Relaxed structures from a DFT study of Ni(CO)3 adsorbed on Ni/Si-terminated NiSi(010) (axes b < a < c)

They can include metastable forms and reference structures, such as a clean host or a free molecule. Learned potentials proposed many of the starting structures, and made any amorphous part.

A slab (C3Ni41O3Si40), relaxed in rev-vdW-DF2 with the first 32 atoms held:
87
Lattice="11.2008 0 0 -5.6004 10.3126 0 0 0 22.5" pbc="T T F"
Ni 1.742 0.04 6
Ni 7.342 0.04 6
Si -0.473 0.931 6
Si 5.128 0.931 6
Ni 1.058 2.618 6
Ni 6.659 2.618 6
Si 3.273 3.509 6
Si 8.873 3.509 6
Ni 1.742 5.196 6
Ni 7.343 5.196 6
Si -0.473 6.087 6
Si 5.128 6.087 6
Ni 1.058 7.774 6
Ni 6.659 7.774 6
Si -2.328 8.666 6
Si 3.273 8.666 6
Si 2.328 1.647 7.682
Si 7.928 1.647 7.682
Ni -1.058 2.538 7.682
Ni 4.542 2.538 7.682
Si 0.473 4.225 7.682
Si 6.073 4.225 7.682
Ni -1.742 5.117 7.682
Ni 3.858 5.117 7.682
Si -3.273 6.803 7.682
Si 2.328 6.803 7.682
Ni -1.058 7.695 7.682
Ni 4.542 7.695 7.682
Si 0.473 9.382 7.682
Si 6.073 9.382 7.682
Ni -1.742 10.273 7.682
Ni 3.858 10.273 7.682
Ni 7.381 0.043 9.346
Si 5.194 0.957 9.286
Ni 6.681 2.65 9.35
Si 3.253 3.541 9.327
Si -0.444 6.057 9.331
Si -2.387 8.661 9.308
Ni 1.713 0.054 9.37
Si -0.488 0.94 9.36
Ni 1.033 2.631 9.352
Si 8.888 3.505 9.373
Ni 1.743 5.209 9.364
Ni 7.345 5.211 9.369
Si 5.108 6.125 9.38
Ni 1.086 7.774 9.363
Ni 6.636 7.787 9.378
Si 3.306 8.647 9.397
Ni 4.527 2.564 10.942
Ni -1.053 7.678 10.88
Ni -1.723 10.306 10.853
Si 2.363 1.691 10.982
Si 0.449 4.186 11.047
Si 6.051 4.237 11.016
Ni -1.727 5.1 11.028
Si -3.23 6.826 11.048
Si 0.419 9.415 10.96
Ni 3.87 10.271 11.039
Si 7.923 1.626 11.052
Ni -1.088 2.506 11.117
Ni 3.877 5.135 11.056
Si 2.308 6.792 11.089
Si 6.09 9.348 11.089
Ni 4.521 7.708 11.194
Ni 1.906 0.084 12.479
Ni 6.591 2.647 12.547
Ni 7.348 5.226 12.536
Ni 0.915 7.852 12.523
Ni 7.184 0.109 12.563
Si 5.039 0.931 12.649
Ni 1.104 2.617 12.581
Ni 1.723 5.182 12.571
Si -2.182 8.689 12.588
Si -0.294 0.815 12.693
Si 3.24 3.456 12.68
Si 8.739 3.467 12.685
Si -0.408 6.042 12.654
Si 5.245 6.038 12.719
Si 3.032 8.719 12.686
Ni 6.846 7.833 12.758
Ni 4.75 7.937 13.964
C 4.575 10.057 14.253
C 6.579 8.118 14.631
C 3.784 7.165 15.239
O 9.834 0.166 15.308
O -4.059 8.257 15.64
O 3.123 6.662 16.032

A slab (C3Ni41O3Si40), relaxed in rev-vdW-DF2 with the first 32 atoms held:
87
Lattice="11.2008 0 0 -5.6004 10.3126 0 0 0 22.5" pbc="T T F"
Ni 1.742 0.04 6
Ni 7.342 0.04 6
Si -0.473 0.931 6
Si 5.128 0.931 6
Ni 1.058 2.618 6
Ni 6.659 2.618 6
Si 3.273 3.509 6
Si 8.873 3.509 6
Ni 1.742 5.196 6
Ni 7.343 5.196 6
Si -0.473 6.087 6
Si 5.128 6.087 6
Ni 1.058 7.774 6
Ni 6.659 7.774 6
Si -2.328 8.666 6
Si 3.273 8.666 6
Si 2.328 1.647 7.682
Si 7.928 1.647 7.682
Ni -1.058 2.538 7.682
Ni 4.542 2.538 7.682
Si 0.473 4.225 7.682
Si 6.073 4.225 7.682
Ni -1.742 5.117 7.682
Ni 3.858 5.117 7.682
Si -3.273 6.803 7.682
Si 2.328 6.803 7.682
Ni -1.058 7.695 7.682
Ni 4.542 7.695 7.682
Si 0.473 9.382 7.682
Si 6.073 9.382 7.682
Ni -1.742 10.273 7.682
Ni 3.858 10.273 7.682
Si -0.447 0.945 9.324
Ni 6.644 2.626 9.346
Si 3.262 3.523 9.35
Si 8.855 3.521 9.345
Si -0.464 6.095 9.347
Si 5.145 6.087 9.345
Si -2.323 8.678 9.35
Si 3.242 8.671 9.334
Ni 1.759 0.048 9.357
Ni 7.337 0.051 9.357
Si 5.125 0.917 9.37
Ni 1.064 2.631 9.354
Ni 1.737 5.215 9.385
Ni 7.346 5.21 9.363
Ni 1.054 7.789 9.352
Ni 6.672 7.787 9.364
Si 2.348 1.613 11.046
Si 7.923 1.651 11.026
Ni -1.087 2.536 11.005
Ni 4.525 2.536 11.014
Si 0.443 4.201 11.028
Si 6.05 4.215 11.028
Ni -1.726 5.136 11.035
Ni 3.861 5.138 11.029
Ni -1.049 7.704 11.023
Ni 4.53 7.705 10.967
Si 6.056 9.391 11.014
Ni 3.871 10.301 10.966
Si -3.255 6.819 11.057
Si 2.325 6.847 11.078
Si 0.5 9.353 11.069
Ni -1.71 10.243 11.087
Ni 1.716 5.227 12.529
Ni 1.718 0.05 12.575
Ni 7.374 0.079 12.574
Ni 1.048 2.632 12.556
Ni 6.658 2.658 12.576
Si 3.171 3.488 12.635
Si 8.785 3.488 12.645
Ni 7.328 5.226 12.554
Si -0.399 6.09 12.649
Si 5.212 6.077 12.634
Ni 6.626 7.83 12.559
Si 3.305 8.704 12.63
Si -0.414 0.894 12.66
Si 5.22 0.931 12.661
Si -2.407 8.608 12.749
Ni 1.136 7.827 12.821
Ni -0.905 7.642 14.362
C 1.045 8.047 14.684
C -1.275 6.169 15.314
C -1.51 9.052 15.286
O 1.647 8.231 15.666
O -1.92 9.899 15.948
O -1.56 5.262 15.96

A slab (C3Ni41O3Si40), relaxed in rev-vdW-DF2 with the first 32 atoms held:
87
Lattice="11.2008 0 0 -5.6004 10.3126 0 0 0 22.5" pbc="T T F"
Ni 1.742 0.04 6
Ni 7.342 0.04 6
Si -0.473 0.931 6
Si 5.128 0.931 6
Ni 1.058 2.618 6
Ni 6.659 2.618 6
Si 3.273 3.509 6
Si 8.873 3.509 6
Ni 1.742 5.196 6
Ni 7.343 5.196 6
Si -0.473 6.087 6
Si 5.128 6.087 6
Ni 1.058 7.774 6
Ni 6.659 7.774 6
Si -2.328 8.666 6
Si 3.273 8.666 6
Si 2.328 1.647 7.682
Si 7.928 1.647 7.682
Ni -1.058 2.538 7.682
Ni 4.542 2.538 7.682
Si 0.473 4.225 7.682
Si 6.073 4.225 7.682
Ni -1.742 5.117 7.682
Ni 3.858 5.117 7.682
Si -3.273 6.803 7.682
Si 2.328 6.803 7.682
Ni -1.058 7.695 7.682
Ni 4.542 7.695 7.682
Si 0.473 9.382 7.682
Si 6.073 9.382 7.682
Ni -1.742 10.273 7.682
Ni 3.858 10.273 7.682
Si -0.446 0.944 9.323
Ni 6.644 2.626 9.345
Si 3.262 3.523 9.349
Si 8.854 3.522 9.344
Si -0.465 6.098 9.348
Si 5.145 6.088 9.345
Si 3.243 8.67 9.335
Ni 1.76 0.047 9.356
Ni 7.336 0.05 9.357
Si 5.125 0.917 9.369
Ni 1.064 2.631 9.353
Ni 1.737 5.215 9.384
Ni 7.346 5.212 9.363
Ni 1.053 7.789 9.353
Ni 6.673 7.788 9.365
Si -2.321 8.677 9.353
Si 2.347 1.613 11.045
Si 7.924 1.652 11.025
Ni -1.087 2.537 11.002
Ni 4.525 2.537 11.014
Si 0.443 4.201 11.025
Si 6.051 4.215 11.028
Ni -1.727 5.137 11.034
Ni 3.861 5.136 11.03
Ni -1.048 7.704 11.033
Ni 4.53 7.705 10.97
Si 6.055 9.392 11.014
Ni 3.87 10.301 10.965
Si -3.254 6.821 11.058
Si 2.327 6.844 11.076
Si 0.501 9.353 11.07
Ni -1.712 10.245 11.085
Ni 1.714 5.224 12.529
Ni 1.714 0.053 12.576
Ni 7.375 0.08 12.574
Ni 1.046 2.633 12.556
Ni 6.661 2.659 12.576
Si 3.17 3.486 12.636
Si 8.79 3.487 12.647
Ni 7.33 5.225 12.553
Si 5.215 6.076 12.634
Ni 6.626 7.831 12.56
Si 3.301 8.706 12.63
Si -0.418 0.896 12.66
Si 5.223 0.932 12.656
Si -0.402 6.082 12.651
Ni 1.138 7.818 12.818
Si -2.41 8.615 12.752
Ni -0.898 7.655 14.355
C 1.069 7.948 14.688
C -1.372 6.217 15.313
C -1.426 9.106 15.268
O 1.687 8.052 15.672
O -1.785 9.978 15.927
O -1.737 5.339 15.957

A slab (C3Ni41O3Si40), relaxed in rev-vdW-DF2 with the first 32 atoms held:
87
Lattice="11.2008 0 0 -5.6004 10.3126 0 0 0 22.5" pbc="T T F"
Ni 1.742 0.04 6
Ni 7.342 0.04 6
Si -0.473 0.931 6
Si 5.128 0.931 6
Ni 1.058 2.618 6
Ni 6.659 2.618 6
Si 3.273 3.509 6
Si 8.873 3.509 6
Ni 1.742 5.196 6
Ni 7.343 5.196 6
Si -0.473 6.087 6
Si 5.128 6.087 6
Ni 1.058 7.774 6
Ni 6.659 7.774 6
Si -2.328 8.666 6
Si 3.273 8.666 6
Si 2.328 1.647 7.682
Si 7.928 1.647 7.682
Ni -1.058 2.538 7.682
Ni 4.542 2.538 7.682
Si 0.473 4.225 7.682
Si 6.073 4.225 7.682
Ni -1.742 5.117 7.682
Ni 3.858 5.117 7.682
Si -3.273 6.803 7.682
Si 2.328 6.803 7.682
Ni -1.058 7.695 7.682
Ni 4.542 7.695 7.682
Si 0.473 9.382 7.682
Si 6.073 9.382 7.682
Ni -1.742 10.273 7.682
Ni 3.858 10.273 7.682
Si -0.418 0.943 9.303
Ni 1.08 2.639 9.342
Ni 6.627 2.623 9.342
Si 8.838 3.532 9.306
Ni 1.762 5.203 9.341
Ni 7.342 5.212 9.343
Si 5.142 6.09 9.349
Si 3.232 8.641 9.324
Ni 1.767 0.046 9.38
Ni 7.307 0.043 9.362
Si 5.088 0.921 9.405
Si 3.286 3.505 9.361
Si -0.46 6.116 9.35
Ni 1.046 7.79 9.374
Ni 6.675 7.798 9.394
Si -2.293 8.696 9.39
Ni -1.066 2.572 10.904
Ni 3.839 10.28 10.858
Si 7.965 1.69 10.971
Si 0.49 4.227 11.014
Si 6.072 4.197 11.034
Ni -1.701 5.132 11
Ni 3.887 5.09 11.037
Si -3.256 6.773 11.025
Si 2.359 6.771 11.034
Ni 4.528 7.68 10.997
Si 5.999 9.43 11.033
Si 2.288 1.628 11.072
Ni 4.519 2.528 11.084
Ni -1.083 7.72 11.108
Si 0.497 9.376 11.094
Ni -1.726 10.299 11.218
Ni 7.503 0.117 12.543
Ni 6.616 7.813 12.496
Si 10.535 0.954 12.617
Ni 0.954 2.63 12.566
Ni 6.784 2.689 12.581
Ni 1.754 5.204 12.59
Ni 7.371 5.202 12.556
Ni 1.114 7.784 12.57
Si 5.38 0.955 12.7
Si 3.144 3.446 12.703
Si 8.928 3.493 12.683
Si -0.357 6.038 12.653
Si 5.228 6.041 12.657
Si -2.492 8.648 12.715
Si 3.248 8.621 12.656
Ni 1.53 0.097 12.759
Ni 3.595 0.398 14.036
C -1.62 8.844 14.452
C 1.672 0.439 14.586
C 4.329 1.287 15.39
O -1.134 8.338 15.392
O 1.113 0.548 15.604
O 4.84 1.826 16.264

A slab (C3Ni41O3Si40), relaxed in rev-vdW-DF2 with the first 32 atoms held:
87
Lattice="11.2008 0 0 -5.6004 10.3126 0 0 0 22.5" pbc="T T F"
Ni 1.742 0.04 6
Ni 7.342 0.04 6
Si -0.473 0.931 6
Si 5.128 0.931 6
Ni 1.058 2.618 6
Ni 6.659 2.618 6
Si 3.273 3.509 6
Si 8.873 3.509 6
Ni 1.742 5.196 6
Ni 7.343 5.196 6
Si -0.473 6.087 6
Si 5.128 6.087 6
Ni 1.058 7.774 6
Ni 6.659 7.774 6
Si -2.328 8.666 6
Si 3.273 8.666 6
Si 2.328 1.647 7.682
Si 7.928 1.647 7.682
Ni -1.058 2.538 7.682
Ni 4.542 2.538 7.682
Si 0.473 4.225 7.682
Si 6.073 4.225 7.682
Ni -1.742 5.117 7.682
Ni 3.858 5.117 7.682
Si -3.273 6.803 7.682
Si 2.328 6.803 7.682
Ni -1.058 7.695 7.682
Ni 4.542 7.695 7.682
Si 0.473 9.382 7.682
Si 6.073 9.382 7.682
Ni -1.742 10.273 7.682
Ni 3.858 10.273 7.682
Si 5.154 0.944 9.324
Ni 1.044 2.626 9.346
Si 3.254 3.522 9.345
Si 8.863 3.523 9.35
Si -0.456 6.088 9.345
Si 5.136 6.096 9.348
Si -2.358 8.671 9.335
Ni 7.36 0.048 9.356
Ni 1.736 0.05 9.357
Si -0.475 0.917 9.369
Ni 6.664 2.631 9.353
Ni 1.745 5.211 9.363
Ni 7.337 5.215 9.384
Ni 1.072 7.788 9.364
Ni 6.654 7.789 9.352
Si 3.278 8.678 9.351
Si 7.948 1.613 11.045
Si 2.323 1.651 11.026
Ni -1.075 2.537 11.014
Ni 4.513 2.536 11.003
Si 0.45 4.215 11.028
Si 6.043 4.201 11.026
Ni -1.739 5.137 11.029
Ni 3.874 5.136 11.034
Ni -1.07 7.705 10.969
Ni 4.552 7.704 11.028
Si 0.455 9.392 11.014
Ni -1.73 10.301 10.966
Si -3.274 6.845 11.077
Si 2.346 6.82 11.058
Si 6.101 9.354 11.07
Ni 3.889 10.244 11.086
Ni 7.315 5.225 12.529
Ni 1.774 0.079 12.574
Ni 7.317 0.052 12.575
Ni 6.647 2.633 12.556
Ni 1.059 2.658 12.576
Si 3.187 3.487 12.646
Si 8.771 3.487 12.636
Ni 1.728 5.225 12.554
Si -0.387 6.076 12.634
Si 5.201 6.086 12.648
Ni 1.025 7.83 12.56
Si -2.297 8.706 12.63
Si -0.38 0.931 12.659
Si 5.184 0.896 12.66
Ni 6.738 7.822 12.819
Si 3.192 8.612 12.751
Ni 4.7 7.649 14.358
C 6.66 7.991 14.687
C 4.275 6.191 15.309
C 4.136 9.08 15.277
O -3.929 8.13 15.671
O 3.752 9.939 15.939
O 3.949 5.296 15.952
